Relaxed structures: P4/nmm LaOCl(001) on Pn-3m Cu2O(110)

3 cells of LaOCl(001) on 2 of Cu2O(110), with [100] along [001]; the film is strained by +3.4% and −2.5% in the plane and −0.3% along its normal. The learned potential PET-MAD placed the film on the substrate, for up to three pairs of terminations. DFT then relaxed up to 6 Å on each side of the interface, with the rest of the substrate held and the rest of the film rigid, and the same atoms of each slab alone.

The strained slab of P4/nmm LaOCl(001) alone (18 Cl, 18 La and 18 O atoms), relaxed in r2SCAN+rVV10:
54
Lattice="4.2398 0 0 0 11.9919 0 0 0 33.6" pbc="T T F"
Cl 2.584 1.101 7.327
Cl 2.584 5.098 7.327
Cl 2.584 9.095 7.327
La 0.464 3.098 8.72
La 0.464 7.096 8.72
La 0.464 11.093 8.72
O 0.464 1.1 9.936
O 2.585 3.098 9.921
O 0.464 5.097 9.936
O 2.585 7.096 9.921
O 0.464 9.094 9.936
O 2.585 11.093 9.921
La 2.584 1.1 11.136
La 2.584 5.097 11.136
La 2.584 9.095 11.136
Cl 0.463 3.099 12.468
Cl 0.463 7.096 12.468
Cl 0.463 11.093 12.468
Cl 2.583 1.1 14.265
Cl 2.583 5.097 14.265
Cl 2.583 9.095 14.265
La 0.463 3.098 15.594
La 0.463 7.095 15.594
La 0.463 11.092 15.594
O 0.463 1.099 16.813
O 2.583 3.098 16.791
O 0.463 5.096 16.813
O 2.583 7.095 16.791
O 0.463 9.094 16.813
O 2.583 11.092 16.791
La 2.583 1.099 18.01
La 2.583 5.096 18.01
La 2.583 9.094 18.01
Cl 0.463 3.099 19.339
Cl 0.463 7.096 19.339
Cl 0.463 11.093 19.339
Cl 2.583 1.1 21.137
Cl 2.583 5.097 21.137
Cl 2.583 9.095 21.137
La 0.466 3.099 22.484
La 0.466 7.097 22.484
La 0.466 11.094 22.484
O 0.469 1.1 23.698
O 2.59 3.098 23.676
O 0.469 5.097 23.698
O 2.59 7.096 23.676
O 0.469 9.095 23.698
O 2.59 11.093 23.676
La 2.587 1.1 24.894
La 2.587 5.097 24.894
La 2.587 9.094 24.894
Cl 0.464 3.104 26.301
Cl 0.464 7.101 26.301
Cl 0.464 11.099 26.301
